Relaxed structures from a DFT study of CCHCH2CCCHCHC adsorbed on Ir(111)

They can include metastable forms and reference structures, such as a clean host or a free molecule. Learned potentials proposed many of the starting structures, and made any amorphous part.

A slab (C8H5Ir96), relaxed in rev-vdW-DF2 with the first 64 atoms held:
109
Lattice="10.9144 0 0 -5.4572 9.4522 0 0 0 27.5" pbc="T T F"
Ir 1.364 0.788 6
Ir 4.093 0.788 6
Ir 6.822 0.788 6
Ir 9.55 0.788 6
Ir 0 3.151 6
Ir 2.729 3.151 6
Ir 5.457 3.151 6
Ir 8.186 3.151 6
Ir -1.364 5.514 6
Ir 1.364 5.514 6
Ir 4.093 5.514 6
Ir 6.822 5.514 6
Ir -2.729 7.877 6
Ir 0 7.877 6
Ir 2.729 7.877 6
Ir 5.457 7.877 6
Ir 0 0 8.228
Ir 2.729 0 8.228
Ir 5.457 0 8.228
Ir 8.186 0 8.228
Ir -1.364 2.363 8.228
Ir 1.364 2.363 8.228
Ir 4.093 2.363 8.228
Ir 6.822 2.363 8.228
Ir -2.729 4.726 8.228
Ir 0 4.726 8.228
Ir 2.729 4.726 8.228
Ir 5.457 4.726 8.228
Ir -4.093 7.089 8.228
Ir -1.364 7.089 8.228
Ir 1.364 7.089 8.228
Ir 4.093 7.089 8.228
Ir 0 1.575 10.456
Ir 2.729 1.575 10.456
Ir 5.457 1.575 10.456
Ir 8.186 1.575 10.456
Ir -1.364 3.938 10.456
Ir 1.364 3.938 10.456
Ir 4.093 3.938 10.456
Ir 6.822 3.938 10.456
Ir -2.729 6.301 10.456
Ir 0 6.301 10.456
Ir 2.729 6.301 10.456
Ir 5.457 6.301 10.456
Ir -4.093 8.665 10.456
Ir -1.364 8.665 10.456
Ir 1.364 8.665 10.456
Ir 4.093 8.665 10.456
Ir 1.364 0.788 12.684
Ir 4.093 0.788 12.684
Ir 6.822 0.788 12.684
Ir 9.55 0.788 12.684
Ir 0 3.151 12.684
Ir 2.729 3.151 12.684
Ir 5.457 3.151 12.684
Ir 8.186 3.151 12.684
Ir -1.364 5.514 12.684
Ir 1.364 5.514 12.684
Ir 4.093 5.514 12.684
Ir 6.822 5.514 12.684
Ir -2.729 7.877 12.684
Ir 0 7.877 12.684
Ir 2.729 7.877 12.684
Ir 5.457 7.877 12.684
Ir 0.011 0.003 14.896
Ir 8.183 0.004 14.893
Ir 4.104 2.349 14.899
Ir -1.36 2.365 14.903
Ir 1.378 2.353 14.918
Ir 6.835 2.362 14.888
Ir -2.727 4.724 14.885
Ir -0.016 4.728 14.902
Ir 2.73 4.715 14.893
Ir 5.472 4.724 14.9
Ir -4.077 7.086 14.902
Ir -1.37 7.09 14.92
Ir 1.352 7.089 14.891
Ir 4.101 7.088 14.883
Ir -2.724 9.446 14.917
Ir -0.01 9.45 14.916
Ir 8.189 1.526 17.068
Ir -0.002 1.566 17.081
Ir 6.777 3.893 17.139
Ir 1.361 3.957 17.077
Ir 4.098 3.975 17.073
Ir 0.062 6.314 17.079
Ir 2.733 6.299 17.076
Ir 5.398 6.309 17.066
Ir 1.412 8.621 17.084
Ir 4.11 8.655 17.071
Ir 5.53 1.582 17.159
Ir 2.663 1.653 17.211
Ir -1.308 3.888 17.154
Ir -2.726 6.279 17.199
Ir -4.118 8.656 17.163
Ir -1.367 8.644 17.345
C 4.239 0.899 18.432
C 8.197 4.587 18.394
C -2.935 8.434 18.867
C -2.841 7.046 19.044
C 3.216 1.256 19.345
C -2.767 4.827 19.805
C 2.502 0.065 19.926
H 3.29 2.18 19.927
H 1.464 0.303 20.215
C -2.831 6.161 20.153
H 8.152 4 20.518
H -2.421 9.178 20.837
H -2.89 6.511 21.187

A slab (C8H5Ir96), relaxed in rev-vdW-DF2 with the first 64 atoms held:
109
Lattice="10.9144 0 0 -5.4572 9.4522 0 0 0 27.5" pbc="T T F"
Ir 1.364 0.788 6
Ir 4.093 0.788 6
Ir 6.822 0.788 6
Ir 9.55 0.788 6
Ir 0 3.151 6
Ir 2.729 3.151 6
Ir 5.457 3.151 6
Ir 8.186 3.151 6
Ir -1.364 5.514 6
Ir 1.364 5.514 6
Ir 4.093 5.514 6
Ir 6.822 5.514 6
Ir -2.729 7.877 6
Ir 0 7.877 6
Ir 2.729 7.877 6
Ir 5.457 7.877 6
Ir 0 0 8.228
Ir 2.729 0 8.228
Ir 5.457 0 8.228
Ir 8.186 0 8.228
Ir -1.364 2.363 8.228
Ir 1.364 2.363 8.228
Ir 4.093 2.363 8.228
Ir 6.822 2.363 8.228
Ir -2.729 4.726 8.228
Ir 0 4.726 8.228
Ir 2.729 4.726 8.228
Ir 5.457 4.726 8.228
Ir -4.093 7.089 8.228
Ir -1.364 7.089 8.228
Ir 1.364 7.089 8.228
Ir 4.093 7.089 8.228
Ir 0 1.575 10.456
Ir 2.729 1.575 10.456
Ir 5.457 1.575 10.456
Ir 8.186 1.575 10.456
Ir -1.364 3.938 10.456
Ir 1.364 3.938 10.456
Ir 4.093 3.938 10.456
Ir 6.822 3.938 10.456
Ir -2.729 6.301 10.456
Ir 0 6.301 10.456
Ir 2.729 6.301 10.456
Ir 5.457 6.301 10.456
Ir -4.093 8.665 10.456
Ir -1.364 8.665 10.456
Ir 1.364 8.665 10.456
Ir 4.093 8.665 10.456
Ir 1.364 0.788 12.684
Ir 4.093 0.788 12.684
Ir 6.822 0.788 12.684
Ir 9.55 0.788 12.684
Ir 0 3.151 12.684
Ir 2.729 3.151 12.684
Ir 5.457 3.151 12.684
Ir 8.186 3.151 12.684
Ir -1.364 5.514 12.684
Ir 1.364 5.514 12.684
Ir 4.093 5.514 12.684
Ir 6.822 5.514 12.684
Ir -2.729 7.877 12.684
Ir 0 7.877 12.684
Ir 2.729 7.877 12.684
Ir 5.457 7.877 12.684
Ir 0.012 0 14.902
Ir 2.743 -0.001 14.909
Ir -1.349 2.371 14.889
Ir 1.366 2.367 14.899
Ir 4.074 2.364 14.925
Ir 6.818 2.357 14.892
Ir -2.721 4.721 14.897
Ir 0.031 4.711 14.939
Ir 2.728 4.718 14.912
Ir 5.445 4.723 14.883
Ir -1.361 7.094 14.9
Ir 1.359 7.09 14.889
Ir 4.063 7.071 14.933
Ir 6.814 7.086 14.888
Ir -0.003 9.449 14.899
Ir 2.743 9.446 14.868
Ir 5.489 1.613 17.078
Ir 8.196 1.56 17.07
Ir -1.409 3.932 17.075
Ir 6.829 3.935 17.077
Ir -0.047 6.229 17.116
Ir -2.767 6.269 17.078
Ir 5.47 6.301 17.069
Ir -4.074 8.604 17.065
Ir 4.094 8.673 17.064
Ir 1.375 8.752 17.136
Ir -0.069 1.511 17.153
Ir 2.791 1.486 17.153
Ir 4.178 3.925 17.179
Ir 2.74 6.383 17.218
Ir -1.37 8.642 17.238
Ir 1.372 3.952 17.367
C 1.253 2.21 18.4
C 0.092 7.937 18.416
C 2.305 5.154 18.84
C 3.135 4.033 18.881
C 0.417 6.768 19.169
C 2.28 1.805 19.302
C 1.877 6.415 19.302
H 2.183 0.867 19.858
C 3.068 2.938 19.921
H -0.281 6.341 19.9
H 2.496 6.969 20.018
H 4.086 2.612 20.183
H 2.567 3.296 20.842

A slab (C8H5Ir96), relaxed in rev-vdW-DF2 with the first 64 atoms held:
109
Lattice="10.9144 0 0 -5.4572 9.4522 0 0 0 27.5" pbc="T T F"
Ir 1.364 0.788 6
Ir 4.093 0.788 6
Ir 6.822 0.788 6
Ir 9.55 0.788 6
Ir 0 3.151 6
Ir 2.729 3.151 6
Ir 5.457 3.151 6
Ir 8.186 3.151 6
Ir -1.364 5.514 6
Ir 1.364 5.514 6
Ir 4.093 5.514 6
Ir 6.822 5.514 6
Ir -2.729 7.877 6
Ir 0 7.877 6
Ir 2.729 7.877 6
Ir 5.457 7.877 6
Ir 0 0 8.228
Ir 2.729 0 8.228
Ir 5.457 0 8.228
Ir 8.186 0 8.228
Ir -1.364 2.363 8.228
Ir 1.364 2.363 8.228
Ir 4.093 2.363 8.228
Ir 6.822 2.363 8.228
Ir -2.729 4.726 8.228
Ir 0 4.726 8.228
Ir 2.729 4.726 8.228
Ir 5.457 4.726 8.228
Ir -4.093 7.089 8.228
Ir -1.364 7.089 8.228
Ir 1.364 7.089 8.228
Ir 4.093 7.089 8.228
Ir 0 1.575 10.456
Ir 2.729 1.575 10.456
Ir 5.457 1.575 10.456
Ir 8.186 1.575 10.456
Ir -1.364 3.938 10.456
Ir 1.364 3.938 10.456
Ir 4.093 3.938 10.456
Ir 6.822 3.938 10.456
Ir -2.729 6.301 10.456
Ir 0 6.301 10.456
Ir 2.729 6.301 10.456
Ir 5.457 6.301 10.456
Ir -4.093 8.665 10.456
Ir -1.364 8.665 10.456
Ir 1.364 8.665 10.456
Ir 4.093 8.665 10.456
Ir 1.364 0.788 12.684
Ir 4.093 0.788 12.684
Ir 6.822 0.788 12.684
Ir 9.55 0.788 12.684
Ir 0 3.151 12.684
Ir 2.729 3.151 12.684
Ir 5.457 3.151 12.684
Ir 8.186 3.151 12.684
Ir -1.364 5.514 12.684
Ir 1.364 5.514 12.684
Ir 4.093 5.514 12.684
Ir 6.822 5.514 12.684
Ir -2.729 7.877 12.684
Ir 0 7.877 12.684
Ir 2.729 7.877 12.684
Ir 5.457 7.877 12.684
Ir -0.002 0.004 14.891
Ir 2.736 0.004 14.894
Ir 5.454 0.001 14.893
Ir -1.341 2.366 14.905
Ir 1.381 2.398 14.938
Ir 4.094 2.368 14.881
Ir 6.821 2.365 14.881
Ir 0.007 4.723 14.894
Ir 2.724 4.721 14.908
Ir 5.431 4.7 14.928
Ir 8.188 4.72 14.897
Ir -1.36 7.085 14.896
Ir 1.359 7.068 14.928
Ir 4.09 7.073 14.889
Ir 6.81 7.075 14.888
Ir 2.728 9.447 14.887
Ir 0.008 1.528 17.08
Ir 2.69 1.504 17.127
Ir 8.206 1.565 17.083
Ir 6.852 3.936 17.077
Ir -2.778 6.316 17.065
Ir 5.465 6.298 17.069
Ir -0.046 6.371 17.147
Ir 2.755 6.358 17.145
Ir -1.375 8.641 17.067
Ir -4.098 8.657 17.074
Ir 1.385 8.682 17.078
Ir 4.103 8.656 17.072
Ir 5.555 1.509 17.151
Ir -1.435 3.899 17.16
Ir 4.129 3.925 17.288
Ir 1.39 3.948 17.367
C 4.186 2.149 18.387
C -0.168 4.688 18.417
C 2.337 5.447 18.887
C 3.14 4.314 19.028
C -0.028 5.8 19.297
C 3.868 2.22 19.787
C 1.345 5.965 19.901
H -0.897 6.169 19.851
C 3.293 3.408 20.136
H 1.552 7.024 20.124
H 4.013 1.365 20.45
H 1.408 5.398 20.85
H 2.91 3.635 21.133

A slab (C8H5Ir96), relaxed in rev-vdW-DF2 with the first 64 atoms held:
109
Lattice="10.9144 0 0 -5.4572 9.4522 0 0 0 27.5" pbc="T T F"
Ir 1.364 0.788 6
Ir 4.093 0.788 6
Ir 6.822 0.788 6
Ir 9.55 0.788 6
Ir 0 3.151 6
Ir 2.729 3.151 6
Ir 5.457 3.151 6
Ir 8.186 3.151 6
Ir -1.364 5.514 6
Ir 1.364 5.514 6
Ir 4.093 5.514 6
Ir 6.822 5.514 6
Ir -2.729 7.877 6
Ir 0 7.877 6
Ir 2.729 7.877 6
Ir 5.457 7.877 6
Ir 0 0 8.228
Ir 2.729 0 8.228
Ir 5.457 0 8.228
Ir 8.186 0 8.228
Ir -1.364 2.363 8.228
Ir 1.364 2.363 8.228
Ir 4.093 2.363 8.228
Ir 6.822 2.363 8.228
Ir -2.729 4.726 8.228
Ir 0 4.726 8.228
Ir 2.729 4.726 8.228
Ir 5.457 4.726 8.228
Ir -4.093 7.089 8.228
Ir -1.364 7.089 8.228
Ir 1.364 7.089 8.228
Ir 4.093 7.089 8.228
Ir 0 1.575 10.456
Ir 2.729 1.575 10.456
Ir 5.457 1.575 10.456
Ir 8.186 1.575 10.456
Ir -1.364 3.938 10.456
Ir 1.364 3.938 10.456
Ir 4.093 3.938 10.456
Ir 6.822 3.938 10.456
Ir -2.729 6.301 10.456
Ir 0 6.301 10.456
Ir 2.729 6.301 10.456
Ir 5.457 6.301 10.456
Ir -4.093 8.665 10.456
Ir -1.364 8.665 10.456
Ir 1.364 8.665 10.456
Ir 4.093 8.665 10.456
Ir 1.364 0.788 12.684
Ir 4.093 0.788 12.684
Ir 6.822 0.788 12.684
Ir 9.55 0.788 12.684
Ir 0 3.151 12.684
Ir 2.729 3.151 12.684
Ir 5.457 3.151 12.684
Ir 8.186 3.151 12.684
Ir -1.364 5.514 12.684
Ir 1.364 5.514 12.684
Ir 4.093 5.514 12.684
Ir 6.822 5.514 12.684
Ir -2.729 7.877 12.684
Ir 0 7.877 12.684
Ir 2.729 7.877 12.684
Ir 5.457 7.877 12.684
Ir 2.742 0.008 14.904
Ir 5.468 0.018 14.926
Ir 8.192 0.015 14.906
Ir 1.368 2.371 14.884
Ir 4.099 2.366 14.923
Ir 6.831 2.369 14.919
Ir 9.545 2.361 14.872
Ir -0.005 4.704 14.911
Ir 2.739 4.708 14.904
Ir 5.451 4.705 14.908
Ir 8.181 4.712 14.877
Ir -1.364 7.088 14.897
Ir 1.36 7.089 14.902
Ir 4.089 7.078 14.895
Ir 6.82 7.075 14.899
Ir 5.454 9.442 14.866
Ir 0.042 1.508 17.079
Ir -1.377 3.994 17.125
Ir 1.359 4.006 17.136
Ir -2.726 6.287 17.072
Ir -0.007 6.311 17.08
Ir 2.736 6.306 17.08
Ir 5.449 6.334 17.078
Ir -4.076 8.648 17.069
Ir -1.356 8.647 17.077
Ir 4.106 8.615 17.069
Ir 1.39 8.651 17.084
Ir 2.713 1.521 17.168
Ir 5.506 1.478 17.224
Ir 8.232 1.542 17.221
Ir 6.831 3.988 17.155
Ir 4.042 3.938 17.362
C -1.22 2.385 18.374
C 5.591 3.235 18.449
C 3.075 2.769 18.851
C 1.676 2.97 18.853
C 5.372 2.195 19.379
C -0.651 2.523 19.697
C 3.97 2.208 19.936
C 0.698 2.729 19.894
H 6.192 1.792 19.98
H 3.624 1.208 20.248
H -1.311 2.441 20.568
H 3.943 2.865 20.83
H 1.067 2.777 20.925
